Relaxed structures: Im-3m Na(110) on Pbam Ti9Se2(010)

6 cells of Na(110) on 3 of Ti9Se2(010), with [1-1-1] along [001]; the film is strained by −0.5% and −4.2% in the plane and +1.8% along its normal. The learned potential PET-MAD placed the film on the substrate, for up to three pairs of terminations. DFT then relaxed up to 6 Å on each side of the interface, with the rest of the substrate held and the rest of the film rigid, and the same atoms of each slab alone.

The interface (Na24Se12Ti54), relaxed in r2SCAN+rVV10:
90
Lattice="3.4688 0 0 0 20.3885 0 0 0 38.4" pbc="T T F"
Se 1.731 6.756 6.754
Se 1.731 13.552 6.754
Se 1.731 20.349 6.754
Ti 3.464 1.939 6.949
Ti 3.464 8.735 6.949
Ti 3.464 15.531 6.949
Ti 1.735 4.101 7.632
Ti 1.735 10.898 7.632
Ti 1.735 17.694 7.632
Ti 3.468 6.102 8.567
Ti 3.468 12.898 8.567
Ti 3.468 19.695 8.567
Ti 1.734 1.541 8.976
Ti 1.734 8.337 8.976
Ti 1.734 15.133 8.976
Ti 0.002 3.45 9.637
Ti 0.002 10.246 9.637
Ti 0.002 17.042 9.637
Ti 1.734 5.303 10.604
Ti 1.734 12.099 10.604
Ti 1.734 18.895 10.604
Ti 0 0.72 10.972
Ti 0 7.516 10.972
Ti 0 14.312 10.972
Ti 1.734 2.741 11.87
Ti 1.734 9.537 11.87
Ti 1.734 16.334 11.87
Se 1.734 0.122 12.751
Se 1.734 6.918 12.751
Se 1.734 13.714 12.751
Ti 0 4.892 12.944
Ti 0 11.688 12.944
Ti 0 18.484 12.944
Ti 0 1.494 14.195
Ti 0 8.29 14.195
Ti 0 15.086 14.195
Se 1.734 3.52 14.388
Se 1.734 10.316 14.388
Se 1.734 17.113 14.388
Ti 1.734 6.139 15.27
Ti 1.734 12.936 15.27
Ti 1.734 19.732 15.27
Ti 3.467 4.133 16.205
Ti 0.001 10.931 16.202
Ti 0.001 17.727 16.206
Ti 1.732 1.913 16.561
Ti 1.735 8.709 16.557
Ti 1.737 15.508 16.561
Ti 3.468 0.125 17.475
Ti 3.466 6.929 17.476
Ti 0.004 13.731 17.482
Ti 1.73 4.985 18.148
Ti 1.738 11.787 18.141
Ti 1.736 18.573 18.161
Ti 3.463 2.683 18.603
Ti 0.002 9.483 18.598
Ti 0.005 16.281 18.609
Ti 1.733 0.658 19.521
Ti 1.73 7.456 19.522
Ti 1.741 14.258 19.527
Ti 3.457 5.411 20.229
Ti 0.01 12.215 20.223
Ti 0.004 19.004 20.243
Se 1.725 3.407 20.476
Se 1.739 10.207 20.466
Se 1.741 16.996 20.487
Na 3.451 1.676 22.32
Na 3.455 8.491 22.299
Na 0.03 15.231 22.33
Na 1.629 5.429 23.024
Na 1.822 12.101 23.014
Na 1.767 18.938 23.056
Na 2.078 3.473 25.791
Na 3.118 6.967 25.847
Na 0.578 10.337 25.795
Na 3.164 17.123 25.798
Na 0.604 0.205 25.851
Na 1.779 13.839 25.861
Na 3.053 1.87 28.832
Na 0.74 5.268 28.832
Na 1.896 8.666 28.832
Na 3.053 12.064 28.832
Na 0.74 15.463 28.832
Na 1.896 18.861 28.832
Na 0.739 0.17 31.778
Na 1.896 3.568 31.778
Na 3.052 6.966 31.778
Na 0.739 10.364 31.778
Na 1.896 13.762 31.778
Na 3.052 17.16 31.778

The strained slab of Im-3m Na(110) alone (Na24), relaxed in r2SCAN+rVV10:
24
Lattice="3.4688 0 0 0 20.3885 0 0 0 22.4" pbc="T T F"
Na 3.071 1.866 6.77
Na 0.758 5.265 6.77
Na 1.914 8.663 6.77
Na 3.071 12.061 6.77
Na 0.758 15.459 6.77
Na 1.914 18.857 6.77
Na 0.759 0.169 9.712
Na 1.915 3.567 9.712
Na 3.072 6.965 9.712
Na 0.759 10.364 9.712
Na 1.915 13.762 9.712
Na 3.072 17.16 9.712
Na 3.072 1.869 12.684
Na 0.76 5.267 12.684
Na 1.916 8.665 12.684
Na 3.072 12.063 12.684
Na 0.76 15.461 12.684
Na 1.916 18.859 12.684
Na 0.759 0.169 15.63
Na 1.916 3.567 15.63
Na 3.072 6.965 15.63
Na 0.759 10.363 15.63
Na 1.916 13.761 15.63
Na 3.072 17.159 15.63
